Relaxed point defects in Cd3SSeTe (P63mc)

Each is one defect in a periodic cell, named by the atoms that it adds and removes. Nearby atoms may have rearranged, and its site needn't be the most stable one. Unless it was free, the lattice is the bulk crystal's, which may come from another functional.

One S vacancy (Cd42S13Se14Te14, charge +2), relaxed in r2SCAN+rVV10:
83
Lattice="8.7043 7.5382 0 10.8804 -3.7691 0 4.3522 0 -21.352" pbc="T T T"
S 10.789 -1.184 -18.855
S 21.655 2.427 -18.863
S 8.83 2.471 -18.87
S 13.023 2.645 -18.867
S 17.517 2.538 -18.848
S 15.214 6.166 -18.844
Cd 10.997 1.295 -18.051
Cd 17.411 5.015 -18.12
Cd 19.561 1.125 -18.035
Cd 12.958 5.115 -18.042
Cd 12.373 -2.874 -17.941
Cd 7.187 0.85 -17.937
Cd 15.25 2.028 -17.946
Se 13.041 -2.529 -15.48
Se 6.563 1.247 -15.474
Se 15.232 1.284 -15.483
Se 17.412 5.027 -15.487
Se 10.889 1.251 -15.445
Se 19.578 1.253 -15.431
Se 13.061 5.034 -15.437
Cd 15.237 -1.258 -14.694
Cd 10.868 -1.256 -14.557
Cd 17.417 2.528 -14.551
Cd 8.731 2.518 -14.535
Cd 13.041 2.52 -14.549
Cd 10.88 6.26 -14.544
Cd 15.243 6.265 -14.549
Te 15.234 -1.26 -11.902
Te 6.546 -1.261 -11.775
Te 10.889 -1.26 -11.781
Te 8.714 2.511 -11.766
Te 13.056 2.501 -11.775
Te 17.417 2.52 -11.777
Te 10.894 6.29 -11.773
Cd 13.088 -2.487 -10.661
Cd 15.244 1.227 -10.679
Cd 6.504 1.273 -10.68
Cd 10.886 1.247 -10.62
Cd 8.717 5.036 -10.643
Cd 13.072 5.022 -10.647
Cd 17.431 5.031 -10.616
S 15.234 1.25 -8.164
S 6.522 1.267 -8.164
S 13.061 -2.499 -8.143
S 10.882 1.25 -8.106
S 8.707 5.033 -8.13
S 13.061 5.029 -8.134
S 17.421 5.036 -8.103
Cd 15.235 -1.254 -7.494
Cd 6.526 -1.244 -7.511
Cd 8.696 2.516 -7.507
Cd 13.064 2.513 -7.506
Cd 17.401 2.508 -7.508
Cd 10.885 6.29 -7.506
Cd 10.892 -1.258 -7.437
Se 6.514 -1.243 -4.858
Se 8.699 2.52 -4.852
Se 13.073 2.521 -4.854
Se 17.408 2.504 -4.856
Se 10.88 6.27 -4.854
Se 10.883 -1.257 -4.76
Se 4.36 2.512 -4.847
Cd 8.662 -2.527 -4.051
Cd 15.238 1.256 -4.054
Cd 13.093 -2.536 -4.033
Cd 6.536 1.262 -4.043
Cd 10.889 1.306 -4.045
Cd 8.705 5.032 -4.046
Cd 13.06 5.031 -4.035
Te 8.548 -2.577 -1.185
Te 2.301 1.176 -1.17
Te 15.215 1.24 -1.218
Te 6.556 1.254 -1.209
Te 10.901 1.404 -1.177
Te 8.671 5.04 -1.206
Te 13.03 5.032 -1.195
Cd 10.864 -1.266 -0.909
Cd 4.418 2.537 -0.056
Cd 8.664 2.542 -0.054
Cd 6.445 -1.211 -0.04
Cd 17.381 2.449 -0.048
Cd 13.134 2.546 -0.032
Cd 10.837 6.205 -0.028

One S vacancy (Cd42S13Se14Te14, charge -2), relaxed in r2SCAN+rVV10:
83
Lattice="8.7043 7.5382 0 10.8804 -3.7691 0 4.3522 0 -21.352" pbc="T T T"
Cd 10.947 -1.315 -21.274
Cd 8.614 2.482 -21.277
Cd 15.214 -1.044 -20.34
S 12.935 2.425 -18.875
S 17.455 2.484 -18.87
S 11.12 -1.352 -18.763
S 8.462 2.317 -18.768
S 15.326 6.035 -18.844
S 10.844 6.064 -18.85
Cd 15.209 1.049 -18.542
Cd 19.532 1.058 -18.251
Cd 10.737 1.161 -18.253
Cd 13.073 4.888 -18.255
Cd 13.787 -2.795 -18.215
Cd 5.785 0.914 -18.225
Cd 17.626 4.966 -18.229
Se 15.225 1.192 -15.733
Se 13.091 -2.528 -15.583
Se 6.505 1.255 -15.589
Se 10.866 1.246 -15.544
Se 19.588 1.244 -15.546
Se 13.072 4.992 -15.548
Se 17.407 5.004 -15.535
Cd 10.898 -1.286 -14.763
Cd 13.101 2.447 -14.775
Cd 17.351 2.453 -14.79
Cd 15.237 -1.253 -14.679
Cd 8.678 2.495 -14.723
Cd 10.895 6.27 -14.728
Cd 15.229 6.293 -14.729
Te 6.531 -1.234 -11.864
Te 10.896 -1.236 -11.89
Te 8.712 2.535 -11.852
Te 13.082 2.533 -11.89
Te 17.413 2.533 -11.909
Te 10.892 6.3 -11.864
Te 15.247 -1.214 -11.834
Cd 13.065 -2.487 -10.71
Cd 6.54 1.276 -10.688
Cd 10.908 1.28 -10.72
Cd 15.255 1.31 -10.672
Cd 13.066 5.043 -10.695
Cd 17.427 5.047 -10.729
Cd 8.701 5.067 -10.703
S 13.056 -2.462 -8.171
S 10.887 1.301 -8.176
S 8.711 5.092 -8.156
S 13.062 5.083 -8.151
S 17.419 5.069 -8.185
S 6.518 1.294 -8.147
S 15.255 1.302 -8.134
Cd 10.881 -1.219 -7.451
Cd 8.704 2.561 -7.484
Cd 13.061 2.559 -7.469
Cd 6.552 -1.223 -7.438
Cd 15.22 -1.22 -7.43
Cd 17.422 2.578 -7.413
Cd 10.885 6.345 -7.43
Se 6.593 -1.212 -4.784
Se 10.877 -1.163 -4.813
Se 4.295 2.551 -4.777
Se 8.657 2.596 -4.845
Se 13.072 2.595 -4.831
Se 17.41 2.639 -4.761
Se 10.892 6.409 -4.774
Cd 6.503 1.317 -3.915
Cd 15.242 1.318 -3.926
Cd 10.864 1.396 -3.927
Cd 8.713 5.105 -3.933
Cd 13.078 5.115 -3.941
Cd 8.77 -2.4 -3.729
Cd 12.989 -2.399 -3.734
Te 10.845 1.105 -1.191
Te 6.443 1.235 -1.117
Te 15.237 1.259 -1.129
Te 8.747 5.018 -1.14
Te 13.103 5.035 -1.142
Te 8.939 -2.367 -0.91
Te 1.917 1.41 -0.914
Cd 8.716 2.457 -0.054
Cd 12.95 2.471 -0.051
Cd 17.42 2.557 -0.021
Cd 10.931 6.351 -0.004

One S vacancy (Cd42S13Se14Te14, charge -1, atomic moments summing to 0.5 μB), relaxed in r2SCAN+rVV10:
83
Lattice="8.7043 7.5382 0 10.8804 -3.7691 0 4.3522 0 -21.352" pbc="T T T"
Cd 15.219 -1.272 -20.215
S 12.979 2.539 -18.861
S 17.417 2.487 -18.863
S 21.752 2.489 -18.864
S 15.291 6.191 -18.859
S 10.958 -1.267 -18.843
S 8.606 2.483 -18.84
Cd 15.165 1.099 -18.445
Cd 13.203 -2.517 -18.299
Cd 6.327 1.194 -18.341
Cd 19.574 1.232 -18.215
Cd 10.827 1.269 -18.221
Cd 13.066 5.029 -18.22
Cd 17.489 4.972 -18.201
Se 15.226 1.238 -15.689
Se 13.108 -2.494 -15.615
Se 6.497 1.281 -15.632
Se 10.864 1.266 -15.54
Se 19.589 1.274 -15.534
Se 13.071 5.027 -15.538
Se 17.417 5.028 -15.526
Cd 10.914 -1.263 -14.736
Cd 6.531 -1.217 -14.718
Cd 15.248 -1.216 -14.684
Cd 8.666 2.514 -14.713
Cd 13.085 2.486 -14.738
Cd 17.361 2.487 -14.73
Cd 10.897 6.299 -14.708
Te 6.531 -1.234 -11.866
Te 10.901 -1.249 -11.888
Te 15.248 -1.238 -11.852
Te 8.705 2.522 -11.864
Te 13.078 2.524 -11.88
Te 17.405 2.515 -11.874
Te 10.89 6.292 -11.861
Cd 13.069 -2.496 -10.703
Cd 6.541 1.269 -10.671
Cd 10.898 1.27 -10.725
Cd 15.239 1.277 -10.667
Cd 8.706 5.045 -10.693
Cd 13.069 5.036 -10.69
Cd 17.424 5.042 -10.724
S 13.054 -2.497 -8.168
S 10.881 1.262 -8.183
S 17.421 5.038 -8.182
S 6.524 1.263 -8.132
S 15.241 1.269 -8.129
S 8.71 5.038 -8.147
S 13.061 5.037 -8.145
Cd 10.88 -1.246 -7.45
Cd 6.548 -1.26 -7.44
Cd 15.217 -1.253 -7.434
Cd 8.716 2.514 -7.45
Cd 13.043 2.513 -7.45
Cd 17.419 2.541 -7.435
Cd 10.882 6.306 -7.439
Se 6.587 -1.281 -4.782
Se 10.885 -1.239 -4.801
Se 4.308 2.495 -4.78
Se 8.719 2.501 -4.797
Se 13.016 2.498 -4.798
Se 17.415 2.567 -4.777
Se 10.886 6.34 -4.782
Cd 6.517 1.258 -3.955
Cd 15.234 1.268 -3.973
Cd 8.714 5.029 -3.956
Cd 13.069 5.034 -3.988
Cd 8.767 -2.479 -3.764
Cd 13.011 -2.476 -3.763
Cd 10.868 1.246 -3.787
Te 15.235 1.277 -1.164
Te 8.754 5.016 -1.15
Te 13.08 5.01 -1.178
Te 6.484 1.241 -1.146
Te 10.849 0.994 -0.987
Te 8.953 -2.386 -0.926
Te 1.93 1.399 -0.937
Cd 12.967 2.473 -0.052
Cd 17.421 2.543 -0.063
Cd 6.584 -1.322 -0.041
Cd 4.287 2.493 -0.035
Cd 8.725 2.481 -0.047
Cd 10.938 6.348 -0.046

One Se vacancy (Cd42S14Se13Te14, charge +2), relaxed in r2SCAN+rVV10:
83
Lattice="8.7043 7.5382 0 10.8804 -3.7691 0 4.3522 0 -21.352" pbc="T T T"
Cd 10.896 -1.288 -21.3
Cd 15.187 -1.261 -21.304
Cd 8.694 2.517 -21.328
Cd 13.075 2.514 -21.289
Cd 17.383 2.525 -21.29
Cd 21.765 2.56 -21.296
Cd 15.219 6.261 -21.29
S 10.889 -1.27 -18.798
S 15.224 -1.261 -18.801
S 8.698 2.506 -18.832
S 13.059 2.507 -18.787
S 17.399 2.505 -18.788
S 21.761 2.52 -18.794
S 15.233 6.282 -18.788
Cd 13.064 -2.511 -18.093
Cd 10.88 1.249 -18.135
Cd 15.229 1.245 -18.104
Cd 6.518 1.258 -18.118
Cd 19.586 1.256 -18.134
Cd 13.057 5.025 -18.124
Cd 17.411 5.022 -18.125
Se 13.065 -2.506 -15.453
Se 15.226 1.24 -15.461
Se 6.51 1.265 -15.475
Se 10.871 1.257 -15.501
Se 19.58 1.252 -15.5
Se 13.052 5.027 -15.489
Se 17.404 5.025 -15.49
Cd 10.871 -1.256 -14.673
Cd 8.697 2.509 -14.674
Cd 13.044 2.511 -14.676
Cd 17.405 2.509 -14.676
Cd 10.87 6.272 -14.67
Cd 15.227 6.28 -14.673
Cd 15.229 -1.259 -14.591
Te 6.525 -1.286 -11.852
Te 10.862 -1.234 -11.851
Te 8.725 2.517 -11.854
Te 13.048 2.521 -11.853
Te 17.446 2.517 -11.854
Te 10.889 6.26 -11.849
Te 15.236 -1.258 -11.718
Cd 12.984 -2.549 -10.731
Cd 6.604 1.211 -10.73
Cd 10.893 1.267 -10.706
Cd 15.246 1.343 -10.731
Cd 8.717 5.019 -10.708
Cd 13.059 5.025 -10.704
Cd 17.415 5.026 -10.718
S 13.044 -2.517 -8.151
Cd 15.23 -1.255 -8.245
S 10.883 1.261 -8.165
S 8.708 5.027 -8.167
S 13.057 5.029 -8.163
S 17.408 5.025 -8.173
S 6.541 1.252 -8.149
S 15.232 1.275 -8.149
Cd 6.527 -1.272 -7.561
Cd 10.862 -1.245 -7.571
Cd 8.717 2.525 -7.566
Cd 13.04 2.52 -7.559
Cd 17.426 2.517 -7.564
Cd 10.884 6.266 -7.566
Se 6.496 -1.343 -4.883
Se 10.841 -1.181 -4.893
Se 8.752 2.503 -4.889
Se 17.495 2.474 -4.886
Se 13.017 2.575 -4.882
Se 10.842 6.24 -4.887
Cd 8.72 -2.542 -4.028
Cd 10.926 1.297 -3.901
Cd 8.725 4.946 -3.883
Cd 12.992 5.07 -3.894
Cd 12.459 -2.827 -3.746
Cd 7.109 0.886 -3.74
Cd 15.242 1.942 -3.75
Te 8.697 -2.506 -1.21
Te 2.167 1.259 -1.102
Te 6.525 1.256 -1.098
Te 10.883 1.251 -1.124
Te 15.232 1.268 -1.103
Te 8.684 5.026 -1.109
Te 13.053 5.036 -1.116

One Se vacancy (Cd42S14Se13Te14, charge -2), relaxed in r2SCAN+rVV10:
83
Lattice="8.7043 7.5382 0 10.8804 -3.7691 0 4.3522 0 -21.352" pbc="T T T"
S 17.435 2.483 -18.922
S 21.735 2.488 -18.932
S 10.874 -1.274 -18.84
S 15.23 -1.269 -18.832
S 8.701 2.53 -18.838
S 13.065 2.513 -18.807
S 15.233 6.27 -18.845
Cd 13.049 -2.548 -18.22
Cd 10.874 1.25 -18.206
Cd 6.537 1.251 -18.198
Cd 15.261 1.254 -18.198
Cd 13.035 5.043 -18.202
Cd 17.406 4.99 -18.21
Cd 19.591 1.262 -18.149
Se 13.048 -2.514 -15.539
Se 6.526 1.266 -15.52
Se 10.856 1.259 -15.523
Se 15.237 1.271 -15.523
Se 19.598 1.265 -15.483
Se 17.402 5.041 -15.528
Se 13.047 5.059 -15.522
Cd 15.22 -1.257 -14.657
Cd 13.038 2.526 -14.684
Cd 10.881 -1.255 -14.63
Cd 8.69 2.513 -14.602
Cd 17.412 2.53 -14.641
Cd 10.883 6.302 -14.587
Cd 15.228 6.294 -14.62
Te 12.978 2.564 -11.866
Te 6.553 -1.172 -11.792
Te 10.94 -1.236 -11.802
Te 15.227 -1.194 -11.84
Te 8.638 2.517 -11.778
Te 17.442 2.571 -11.833
Te 10.884 6.356 -11.77
Cd 15.204 1.363 -10.729
Cd 13.086 5.063 -10.656
Cd 10.838 1.279 -10.618
Cd 8.721 5.044 -10.626
Cd 17.441 5.085 -10.634
Cd 13.124 -2.44 -10.526
Cd 6.438 1.326 -10.508
S 15.209 1.462 -8.246
S 8.752 -2.408 -8.116
S 10.822 1.308 -8.1
S 8.706 5.056 -8.107
S 13.059 5.116 -8.138
S 13.149 -2.423 -8.023
S 6.382 1.355 -8.003
Cd 6.539 -1.179 -7.368
Cd 13.024 2.602 -7.433
Cd 17.396 2.601 -7.437
Cd 10.874 6.346 -7.371
Cd 10.943 -1.211 -7.323
Cd 8.618 2.531 -7.328
Cd 15.17 -0.966 -6.867
Se 12.933 2.414 -4.8
Se 17.354 2.42 -4.803
Se 6.684 -1.381 -4.746
Se 11.246 -1.392 -4.703
Cd 15.131 0.737 -4.676
Se 8.363 2.322 -4.7
Se 10.88 6.216 -4.741
Cd 3.039 1.242 -4.069
Cd 8.678 4.889 -4.06
Cd 8.966 -2.6 -4.007
Cd 5.81 1.116 -4.011
Cd 10.691 1.146 -4.041
Cd 13.124 4.94 -4.04
Te 15.234 1.151 -1.535
Te 8.703 -2.543 -1.152
Te 10.86 1.235 -1.164
Te 2.194 1.26 -1.214
Te 8.723 5.021 -1.181
Te 13.067 4.972 -1.162
Te 6.531 1.278 -1.148
Cd 13.174 2.385 -0.16
Cd 17.293 2.401 -0.171
Cd 6.516 -1.24 -0.053
Cd 10.903 6.301 -0.055
Cd 10.901 -1.299 -0.04
Cd 8.704 2.519 -0.012
Cd 4.337 2.564 -0.043

One Se vacancy (Cd42S14Se13Te14, charge +1, atomic moments summing to 0.5 μB), relaxed in r2SCAN+rVV10:
83
Lattice="8.7043 7.5382 0 10.8804 -3.7691 0 4.3522 0 -21.352" pbc="T T T"
Cd 10.896 -1.292 -21.3
Cd 15.184 -1.265 -21.303
Cd 8.693 2.512 -21.331
Cd 13.074 2.51 -21.289
Cd 17.384 2.522 -21.289
Cd 21.763 2.555 -21.294
Cd 15.216 6.26 -21.29
S 10.889 -1.267 -18.791
S 15.225 -1.259 -18.795
S 8.699 2.508 -18.827
S 13.059 2.51 -18.781
S 17.402 2.507 -18.781
S 21.762 2.521 -18.787
S 15.233 6.284 -18.782
Cd 13.063 -2.51 -18.098
Cd 15.23 1.247 -18.11
Cd 6.52 1.26 -18.125
Cd 10.88 1.252 -18.141
Cd 19.588 1.255 -18.139
Cd 13.058 5.027 -18.126
Cd 17.412 5.024 -18.128
Se 13.061 -2.508 -15.459
Se 15.226 1.242 -15.468
Se 6.512 1.263 -15.482
Se 10.871 1.257 -15.504
Se 19.579 1.25 -15.502
Se 13.051 5.026 -15.49
Se 17.403 5.025 -15.491
Cd 10.869 -1.256 -14.664
Cd 8.696 2.507 -14.664
Cd 13.044 2.51 -14.665
Cd 17.404 2.508 -14.667
Cd 10.869 6.271 -14.662
Cd 15.226 6.28 -14.663
Cd 15.228 -1.26 -14.592
Te 6.527 -1.28 -11.856
Te 10.866 -1.237 -11.855
Te 8.723 2.511 -11.858
Te 13.053 2.519 -11.855
Te 17.444 2.514 -11.859
Te 10.887 6.263 -11.854
Te 15.237 -1.259 -11.751
Cd 12.996 -2.544 -10.723
Cd 6.594 1.219 -10.719
Cd 10.896 1.265 -10.698
Cd 15.249 1.329 -10.719
Cd 8.717 5.016 -10.7
Cd 13.06 5.028 -10.698
Cd 17.416 5.025 -10.709
S 13.033 -2.522 -8.162
Cd 15.227 -1.257 -8.188
S 6.547 1.248 -8.157
S 10.886 1.26 -8.173
S 15.233 1.281 -8.157
S 8.706 5.022 -8.175
S 13.055 5.033 -8.172
S 17.407 5.024 -8.18
Cd 6.527 -1.272 -7.574
Cd 10.86 -1.248 -7.583
Cd 8.718 2.519 -7.576
Cd 13.043 2.523 -7.571
Cd 17.425 2.516 -7.575
Cd 10.879 6.266 -7.576
Se 6.49 -1.339 -4.883
Se 10.836 -1.173 -4.891
Se 8.75 2.518 -4.886
Se 17.505 2.48 -4.885
Se 13.013 2.562 -4.882
Se 10.86 6.247 -4.885
Cd 8.715 -2.535 -4.038
Cd 10.915 1.301 -3.905
Cd 8.737 4.964 -3.891
Cd 13 5.056 -3.9
Cd 12.462 -2.819 -3.76
Cd 7.096 0.9 -3.754
Cd 15.247 1.934 -3.763
Te 8.697 -2.509 -1.197
Te 10.883 1.245 -1.111
Te 2.161 1.255 -1.093
Te 6.526 1.251 -1.085
Te 15.23 1.264 -1.091
Te 8.683 5.024 -1.098
Te 13.051 5.035 -1.104

One Se vacancy (Cd42S14Se13Te14, charge -1, atomic moments summing to 0.5 μB), relaxed in r2SCAN+rVV10:
83
Lattice="8.7043 7.5382 0 10.8804 -3.7691 0 4.3522 0 -21.352" pbc="T T T"
S 10.876 -1.263 -18.864
S 15.244 -1.278 -18.871
S 17.43 2.484 -18.916
S 21.736 2.484 -18.919
S 15.237 6.275 -18.868
S 8.702 2.518 -18.838
S 13.053 2.503 -18.84
Cd 13.054 -2.539 -18.227
Cd 6.535 1.244 -18.174
Cd 10.876 1.247 -18.168
Cd 15.251 1.245 -18.21
Cd 13.044 5.032 -18.2
Cd 17.41 4.998 -18.203
Cd 19.585 1.256 -18.138
Se 13.048 -2.507 -15.549
Se 6.525 1.267 -15.508
Se 10.864 1.265 -15.495
Se 15.235 1.275 -15.535
Se 19.588 1.273 -15.473
Se 13.053 5.048 -15.52
Se 17.402 5.035 -15.522
Cd 15.216 -1.246 -14.67
Cd 13.052 2.524 -14.653
Cd 10.88 -1.259 -14.629
Cd 8.689 2.519 -14.6
Cd 17.398 2.527 -14.615
Cd 10.887 6.306 -14.606
Cd 15.229 6.293 -14.619
Te 6.544 -1.163 -11.785
Te 10.931 -1.241 -11.795
Te 15.231 -1.207 -11.844
Te 8.637 2.526 -11.772
Te 13.027 2.546 -11.825
Te 17.394 2.555 -11.793
Te 10.886 6.366 -11.78
Cd 8.72 5.067 -10.65
Cd 13.075 5.065 -10.671
Cd 10.843 1.29 -10.646
Cd 15.207 1.292 -10.631
Cd 17.427 5.087 -10.645
Cd 13.123 -2.432 -10.535
Cd 6.443 1.331 -10.509
S 8.723 -2.44 -8.115
S 10.817 1.296 -8.115
S 15.212 1.334 -8.117
S 8.717 5.065 -8.119
S 13.062 5.076 -8.142
S 13.141 -2.422 -8.014
S 6.382 1.355 -7.985
Cd 6.523 -1.2 -7.396
Cd 10.906 -1.215 -7.362
Cd 8.634 2.546 -7.373
Cd 13.011 2.569 -7.439
Cd 17.412 2.576 -7.438
Cd 10.889 6.332 -7.4
Cd 15.169 -1.065 -6.877
Se 6.624 -1.302 -4.76
Se 12.967 2.376 -4.801
Se 17.343 2.392 -4.8
Se 10.942 6.304 -4.76
Se 11.167 -1.402 -4.735
Se 8.433 2.417 -4.73
Cd 15.15 0.726 -4.47
Cd 2.944 1.381 -4.159
Cd 5.949 1.255 -4.074
Cd 8.869 -2.599 -3.996
Cd 10.704 1.14 -4.032
Cd 13.122 4.919 -4.034
Cd 8.729 4.986 -4.02
Te 15.233 1.145 -1.476
Te 2.22 1.251 -1.304
Te 8.712 -2.549 -1.156
Te 10.854 1.229 -1.176
Te 6.496 1.275 -1.212
Te 8.734 5.027 -1.168
Te 13.079 4.959 -1.178
Cd 10.933 -1.311 -0.072
Cd 6.521 -1.238 -0.069
Cd 13.145 2.391 -0.133
Cd 17.312 2.408 -0.138
Cd 10.929 6.309 -0.07
Cd 4.32 2.53 -0.023
Cd 8.68 2.501 -0.038

One Te vacancy (Cd42S14Se14Te13, charge +2), relaxed in r2SCAN+rVV10:
83
Lattice="8.7043 7.5382 0 10.8804 -3.7691 0 4.3522 0 -21.352" pbc="T T T"
Cd 15.232 -1.258 -21.275
S 10.862 -1.247 -18.836
S 8.718 2.516 -18.843
S 13.043 2.518 -18.839
S 17.43 2.518 -18.833
S 21.76 2.492 -18.836
S 15.233 6.259 -18.832
S 15.235 -1.26 -18.704
Cd 12.993 -2.548 -18.234
Cd 6.595 1.217 -18.226
Cd 10.883 1.259 -18.209
Cd 15.237 1.329 -18.23
Cd 19.59 1.25 -18.204
Cd 13.056 5.022 -18.205
Cd 17.41 5.024 -18.198
Se 12.991 -2.536 -15.535
Cd 15.225 -1.252 -15.499
Se 6.58 1.225 -15.528
Se 10.869 1.265 -15.534
Se 15.236 1.333 -15.529
Se 19.589 1.268 -15.529
Se 13.058 5.019 -15.529
Se 17.401 5.032 -15.521
Cd 10.846 -1.233 -14.714
Cd 8.717 2.537 -14.719
Cd 13.024 2.514 -14.713
Cd 17.437 2.531 -14.704
Cd 10.89 6.259 -14.729
Cd 15.22 6.256 -14.7
Te 6.486 -1.276 -11.857
Te 10.927 -1.187 -11.873
Te 12.989 2.413 -11.865
Te 17.454 2.409 -11.864
Te 8.601 2.599 -11.87
Te 11.008 6.333 -11.878
Cd 17.445 4.992 -10.772
Cd 10.748 1.305 -10.631
Cd 13.068 4.931 -10.632
Cd 8.834 5.087 -10.625
Cd 12.692 -2.697 -10.482
Cd 6.882 1.024 -10.481
Cd 15.223 1.694 -10.499
S 17.413 5.024 -8.23
S 13.043 -2.505 -8.069
S 6.527 1.246 -8.07
S 10.849 1.265 -8.132
S 15.237 1.271 -8.082
S 8.731 5.045 -8.126
S 13.063 5.002 -8.131
Cd 6.544 -1.319 -7.41
Cd 10.818 -1.237 -7.405
Cd 15.226 -1.248 -7.426
Cd 8.715 2.547 -7.377
Cd 13.013 2.506 -7.384
Cd 17.451 2.552 -7.41
Cd 10.909 6.257 -7.374
Se 6.543 -1.276 -4.791
Se 10.874 -1.257 -4.785
Se 4.346 2.508 -4.808
Se 8.706 2.516 -4.762
Se 13.042 2.498 -4.769
Se 17.416 2.523 -4.791
Se 10.895 6.288 -4.76
Cd 6.523 1.247 -3.961
Cd 15.242 1.256 -3.959
Cd 8.717 -2.512 -3.899
Cd 13.054 -2.499 -3.921
Cd 10.872 1.246 -3.901
Cd 8.71 5.037 -3.931
Cd 13.071 5.018 -3.933
Te 6.517 1.252 -1.158
Te 15.227 1.256 -1.159
Te 8.719 -2.504 -1.092
Te 10.876 1.239 -1.095
Te 2.156 1.27 -1.112
Te 8.706 5.026 -1.132
Te 13.051 5.025 -1.136
Cd 6.515 -1.255 -0.02
Cd 4.353 2.514 -0.027
Cd 8.681 2.508 -0.024
Cd 13.062 2.513 -0.017
Cd 17.398 2.495 -0.021
Cd 10.879 6.281 -0.015

One Te vacancy (Cd42S14Se14Te13, charge -2), loosely relaxed in r2SCAN+rVV10:
83
Lattice="8.7043 7.5382 0 10.8804 -3.7691 0 4.3522 0 -21.352" pbc="T T T"
Cd 10.872 -1.269 -21.323
Cd 15.218 -1.248 -21.344
Cd 8.703 2.52 -21.326
Cd 13.055 2.511 -21.324
Cd 17.401 2.518 -21.318
Cd 21.772 2.517 -21.326
Cd 15.229 6.269 -21.327
S 10.874 -1.254 -18.793
S 15.232 -1.253 -18.825
S 8.695 2.526 -18.795
S 13.048 2.499 -18.795
S 17.417 2.516 -18.789
S 21.781 2.515 -18.797
S 15.233 6.269 -18.798
Cd 13.073 -2.499 -18.055
Cd 15.235 1.244 -18.055
Cd 6.513 1.26 -18.06
Cd 10.863 1.263 -18.096
Cd 19.604 1.273 -18.098
Cd 13.065 5.01 -18.086
Cd 17.412 5.028 -18.081
Se 13.17 -2.437 -15.413
Se 15.224 1.138 -15.412
Se 6.405 1.321 -15.416
Se 10.851 1.257 -15.429
Se 19.595 1.268 -15.434
Se 13.063 5.013 -15.42
Se 17.411 5.022 -15.415
Cd 10.929 -1.29 -14.59
Cd 6.53 -1.2 -14.585
Cd 8.634 2.487 -14.597
Cd 13.085 2.472 -14.583
Cd 17.356 2.477 -14.597
Cd 10.884 6.347 -14.603
Cd 15.233 -1.245 -13.93
Te 17.221 2.386 -11.754
Te 8.456 2.581 -11.752
Te 11.039 6.481 -11.762
Te 11.116 -1.401 -11.749
Te 6.6 -0.984 -11.748
Te 13.084 2.292 -11.741
Cd 15.201 0.467 -10.901
Cd 5.837 1.688 -10.864
Cd 13.782 -2.124 -10.846
Cd 10.674 1.191 -10.781
Cd 13.206 4.934 -10.817
Cd 8.779 5.194 -10.758
Cd 17.443 5.002 -10.726
S 13.096 -2.493 -8.276
S 15.229 1.201 -8.302
S 6.478 1.284 -8.284
S 10.842 1.245 -8.216
S 8.718 5.046 -8.201
S 13.072 4.999 -8.243
S 17.409 5.019 -8.18
Cd 10.925 -1.283 -7.569
Cd 6.511 -1.209 -7.585
Cd 8.644 2.502 -7.583
Cd 13.078 2.463 -7.609
Cd 17.36 2.473 -7.575
Cd 10.914 6.32 -7.584
Cd 15.224 -1.256 -7.455
Se 6.524 -1.255 -4.894
Se 10.886 -1.265 -4.88
Se 8.695 2.508 -4.894
Se 13.05 2.503 -4.913
Se 17.401 2.503 -4.887
Se 10.884 6.281 -4.894
Se 4.348 2.512 -4.798
Cd 8.701 -2.515 -4.021
Cd 13.046 -2.528 -3.979
Cd 6.542 1.247 -3.988
Cd 10.876 1.257 -4.019
Cd 15.22 1.279 -3.987
Cd 8.708 5.025 -4.018
Cd 13.057 5.017 -4.022
Te 8.699 -2.511 -1.177
Te 6.527 1.253 -1.151
Te 10.882 1.267 -1.175
Te 15.232 1.271 -1.15
Te 8.703 5.025 -1.174
Te 13.055 5.026 -1.178
Te 2.174 1.256 -1.144

One Cd vacancy (Cd41S14Se14Te14, charge -2), loosely relaxed in r2SCAN+rVV10:
83
Lattice="8.7043 7.5382 0 10.8804 -3.7691 0 4.3522 0 -21.352" pbc="T T T"
S 15.239 -1.258 -18.976
S 10.891 -1.271 -18.871
S 8.696 2.504 -18.86
S 13.072 2.505 -18.853
S 17.399 2.508 -18.875
S 21.763 2.522 -18.864
S 15.245 6.294 -18.867
Cd 13.15 -2.463 -18.255
Cd 10.884 1.251 -18.259
Cd 19.587 1.258 -18.258
Cd 13.067 5.029 -18.26
Cd 15.244 1.155 -18.248
Cd 6.446 1.307 -18.243
Cd 17.415 5.023 -18.247
Se 10.879 1.259 -15.555
Se 19.584 1.257 -15.555
Se 13.054 5.028 -15.555
Se 13.05 -2.514 -15.544
Se 6.534 1.253 -15.534
Se 15.235 1.264 -15.538
Se 17.407 5.025 -15.547
Cd 10.878 -1.256 -14.7
Cd 15.229 -1.259 -14.71
Cd 8.702 2.512 -14.694
Cd 13.055 2.512 -14.7
Cd 17.408 2.51 -14.691
Cd 10.877 6.28 -14.697
Cd 15.228 6.277 -14.693
Te 10.88 -1.258 -11.854
Te 15.235 -1.256 -11.852
Te 13.058 2.513 -11.85
Te 6.526 -1.26 -11.845
Te 8.706 2.514 -11.846
Te 17.413 2.509 -11.843
Te 10.885 6.277 -11.849
Cd 13.061 -2.509 -10.684
Cd 6.528 1.26 -10.673
Cd 10.884 1.257 -10.678
Cd 15.234 1.257 -10.671
Cd 8.712 5.029 -10.666
Cd 13.059 5.024 -10.667
Cd 17.415 5.028 -10.676
S 13.054 -2.507 -8.158
S 10.881 1.256 -8.154
S 17.411 5.031 -8.152
S 6.528 1.26 -8.142
S 15.233 1.26 -8.14
S 8.706 5.03 -8.135
S 13.056 5.028 -8.136
Cd 6.534 -1.258 -7.418
Cd 10.88 -1.255 -7.388
Cd 15.223 -1.259 -7.419
Cd 8.711 2.509 -7.415
Cd 13.047 2.508 -7.414
Cd 17.408 2.524 -7.415
Cd 10.88 6.296 -7.414
Se 6.551 -1.267 -4.783
Se 10.878 -1.26 -4.779
Se 4.329 2.499 -4.784
Se 8.721 2.504 -4.78
Se 13.031 2.498 -4.78
Se 17.411 2.536 -4.78
Se 10.882 6.311 -4.779
Cd 6.525 1.262 -3.898
Cd 15.237 1.258 -3.908
Cd 8.709 5.027 -3.896
Cd 13.06 5.028 -3.922
Cd 8.704 -2.512 -3.734
Cd 13.054 -2.505 -3.73
Cd 10.875 1.251 -3.74
Te 6.481 1.263 -1.097
Te 15.252 1.281 -1.108
Te 8.738 5.015 -1.096
Te 13.051 5.023 -1.118
Te 9.01 -2.339 -0.997
Te 12.715 -2.31 -0.992
Te 10.856 0.89 -0.996
Cd 6.644 -1.361 -0.104
Cd 4.199 2.441 -0.086
Cd 8.814 2.443 -0.079
Cd 12.902 2.437 -0.107
Cd 17.42 2.655 -0.093
Cd 10.913 6.462 -0.093
